Relaxed crystal structures

TaW2Ge (P42/mmc), relaxed in r2SCAN:
{"group": "P4_2/mmc", "cell": {"a": 5.011, "c": 5.017}, "sites": [["Ta", "2e", 0, 0, 0.25], ["Ge", "2c", 0, 0.5, 0], ["W", "4k", 0.2508, 0.5, 0.5]]}

TaW2Ge (P42/n), relaxed in r2SCAN:
{"group": "P4_2/n", "origin": 2, "cell": {"a": 10.066, "c": 5.064}, "sites": [["W", "8g", 0.1639, 0.6605, 0.7417], ["Ta", "8g", 0.0952, 0.2531, 0.5066], ["W", "8g", 0.0476, 0.5412, 0.2449], ["Ge", "8g", 0.042, 0.2562, 0.0072]]}

W3Ge (P42/nbc), no spin, relaxed in r2SCAN:
{"group": "P4_2/nbc", "origin": 2, "cell": {"a": 9.963, "c": 4.998}, "sites": [["W", "8h", 0.5945, 0.25, 0], ["W", "8j", 0.0417, 0.0417, 0.25], ["W", "8j", 0.6612, 0.6612, 0.25], ["Ge", "8i", 0.5456, 0.25, 0.5]]}

TaW2Ge (P4/nmm), relaxed in r2SCAN:
{"group": "P4/nmm", "origin": 2, "cell": {"a": 3.257, "c": 12.094}, "sites": [["W", "2c", 0.25, 0.25, 0.0624], ["W", "2c", 0.25, 0.25, 0.3302], ["Ta", "2c", 0.25, 0.25, 0.8019], ["Ge", "2c", 0.25, 0.25, 0.5638]]}

TaW2Ge (P4/mmm), relaxed in r2SCAN:
{"group": "P4/mmm", "cell": {"a": 3.244, "c": 122.069}, "sites": [["Ta", "1a", 0, 0, 0], ["Ge", "2h", 0.5, 0.5, 0.0117], ["Ge", "2g", 0, 0, 0.0237], ["Ta", "2h", 0.5, 0.5, 0.0354], ["Ge", "2g", 0, 0, 0.0472], ["Ge", "2h", 0.5, 0.5, 0.0591], ["Ta", "2g", 0, 0, 0.0708], ["Ge", "2h", 0.5, 0.5, 0.0826], ["Ge", "2g", 0, 0, 0.0945], ["Ta", "2h", 0.5, 0.5, 0.1062], ["Ge", "2g", 0, 0, 0.118], ["Ge", "2h", 0.5, 0.5, 0.1299], ["Ta", "2g", 0, 0, 0.1415], ["Ge", "2h", 0.5, 0.5, 0.1534], ["Ge", "2g", 0, 0, 0.1658], ["W", "2h", 0.5, 0.5, 0.1762], ["Ta", "2g", 0, 0, 0.1894], ["W", "2h", 0.5, 0.5, 0.2027], ["W", "2g", 0, 0, 0.2154], ["W", "2h", 0.5, 0.5, 0.2281], ["Ta", "2g", 0, 0, 0.2413], ["W", "2h", 0.5, 0.5, 0.2546], ["W", "2g", 0, 0, 0.2671], ["W", "2h", 0.5, 0.5, 0.2801], ["W", "2g", 0, 0, 0.2926], ["Ta", "2h", 0.5, 0.5, 0.3059], ["W", "2g", 0, 0, 0.3193], ["W", "2h", 0.5, 0.5, 0.3318], ["W", "2g", 0, 0, 0.3448], ["W", "2h", 0.5, 0.5, 0.3573], ["Ta", "2g", 0, 0, 0.3706], ["W", "2h", 0.5, 0.5, 0.3839], ["W", "2g", 0, 0, 0.3965], ["W", "2h", 0.5, 0.5, 0.4095], ["W", "2g", 0, 0, 0.422], ["Ta", "2h", 0.5, 0.5, 0.4353], ["W", "2g", 0, 0, 0.4486], ["W", "2h", 0.5, 0.5, 0.4611], ["W", "2g", 0, 0, 0.4742], ["W", "2h", 0.5, 0.5, 0.4867], ["Ta", "1b", 0, 0, 0.5]]}

TaW2Ge (C2/m), relaxed in r2SCAN:
{"group": "C2/m", "cell": {"a": 13.461, "b": 3.243, "c": 53.422, "beta": 92.89}, "sites": [["Ta", "2a", 0, 0, 0], ["Ge", "4i", 0.3346, 0, 0.0004], ["Ta", "4i", 0.8097, 0, 0.041], ["Ge", "4i", 0.1439, 0, 0.0412], ["Ge", "4i", 0.475, 0, 0.0406], ["Ta", "4i", 0.619, 0, 0.0816], ["Ge", "4i", 0.9535, 0, 0.0825], ["Ge", "4i", 0.2835, 0, 0.0812], ["Ta", "4i", 0.428, 0, 0.1247], ["Ge", "4i", 0.762, 0, 0.122], ["Ge", "4i", 0.0937, 0, 0.1221], ["Ta", "4i", 0.2407, 0, 0.162], ["Ge", "4i", 0.5843, 0, 0.1658], ["Ge", "4i", 0.9013, 0, 0.165], ["Ta", "4i", 0.1065, 0, 0.2061], ["W", "4i", 0.4378, 0, 0.2042], ["W", "4i", 0.7745, 0, 0.2052], ["Ta", "4i", 0.9486, 0, 0.2473], ["W", "4i", 0.2811, 0, 0.2475], ["W", "4i", 0.618, 0, 0.2482], ["W", "4i", 0.7914, 0, 0.2897], ["W", "4i", 0.1244, 0, 0.2893], ["W", "4i", 0.4575, 0, 0.29], ["Ta", "4i", 0.6329, 0, 0.3317], ["W", "4i", 0.9644, 0, 0.3317], ["W", "4i", 0.3014, 0, 0.3317], ["W", "4i", 0.4747, 0, 0.3738], ["W", "4i", 0.808, 0, 0.3734], ["W", "4i", 0.1413, 0, 0.3742], ["Ta", "4i", 0.3164, 0, 0.4158], ["W", "4i", 0.648, 0, 0.4158], ["W", "4i", 0.9849, 0, 0.4159], ["W", "4i", 0.1582, 0, 0.4579], ["W", "4i", 0.4916, 0, 0.4575], ["W", "4i", 0.8248, 0, 0.4583], ["Ta", "2c", 0, 0, 0.5], ["W", "4i", 0.3316, 0, 0.5]]}

TaW2Ge (Ama2), relaxed in r2SCAN:
{"group": "Ama2", "cell": {"a": 5.012, "b": 7.097, "c": 7.087}, "sites": [["Ta", "4b", 0.25, 0.1261, 0], ["W", "4a", 0, 0, 0.3759], ["W", "4b", 0.25, 0.3759, 0.2499], ["Ge", "4b", 0.25, 0.2508, 0.6248]]}

TaW2Ge (C2/m), relaxed in r2SCAN:
{"group": "C2/m", "cell": {"a": 9.87, "b": 3.288, "c": 48.291, "beta": 92.41}, "sites": [["Ta", "4i", 0.0082, 0, 0.3619], ["Ta", "4i", 0.0614, 0, 0.9722], ["Ta", "4i", 0.2267, 0, 0.7777], ["Ta", "4i", 0.3291, 0, 0.3199], ["Ta", "4i", 0.383, 0, 0.9302], ["Ta", "4i", 0.4519, 0, 0.2643], ["W", "4i", 0.0647, 0, 0.5719], ["W", "4i", 0.0654, 0, 0.9038], ["W", "4i", 0.1522, 0, 0.5104], ["W", "4i", 0.1533, 0, 0.1771], ["W", "4i", 0.1542, 0, 0.8437], ["W", "4i", 0.2369, 0, 0.115], ["W", "4i", 0.2381, 0, 0.4486], ["W", "4i", 0.3259, 0, 0.3884], ["W", "4i", 0.3715, 0, 0.593], ["W", "4i", 0.4556, 0, 0.8642], ["W", "4i", 0.4556, 0, 0.1959], ["W", "4i", 0.4565, 0, 0.531], ["Ge", "4i", 0.0401, 0, 0.3056], ["Ge", "4i", 0.0681, 0, 0.2311], ["Ge", "4i", 0.259, 0, 0.7214], ["Ge", "4i", 0.2866, 0, 0.6468], ["Ge", "4i", 0.3222, 0, 0.061], ["Ge", "4i", 0.3506, 0, 0.9865]]}

W3Ge (C2/m), no spin, relaxed in r2SCAN:
{"group": "C2/m", "cell": {"a": 9.85, "b": 3.236, "c": 47.393, "beta": 94.1}, "sites": [["W", "4i", -0.0106, 0, 0.3598], ["W", "4i", 0.065, 0, 0.9717], ["W", "4i", 0.2192, 0, 0.7782], ["W", "4i", 0.3196, 0, 0.3192], ["W", "4i", 0.3964, 0, 0.9309], ["W", "4i", 0.4492, 0, 0.2625], ["W", "4i", 0.0753, 0, 0.5739], ["W", "4i", 0.0755, 0, 0.9059], ["W", "4i", 0.1535, 0, 0.5107], ["W", "4i", 0.1551, 0, 0.1772], ["W", "4i", 0.1554, 0, 0.8442], ["W", "4i", 0.2291, 0, 0.1137], ["W", "4i", 0.2305, 0, 0.4471], ["W", "4i", 0.3111, 0, 0.385], ["W", "4i", 0.3848, 0, 0.5953], ["W", "4i", 0.4604, 0, 0.8649], ["W", "4i", 0.4597, 0, 0.1967], ["W", "4i", 0.4612, 0, 0.5318], ["Ge", "4i", 0.0276, 0, 0.3042], ["Ge", "4i", 0.0809, 0, 0.2329], ["Ge", "4i", 0.259, 0, 0.7225], ["Ge", "4i", 0.3106, 0, 0.651], ["Ge", "4i", 0.3034, 0, 0.0579], ["Ge", "4i", 0.3568, 0, 0.9866]]}
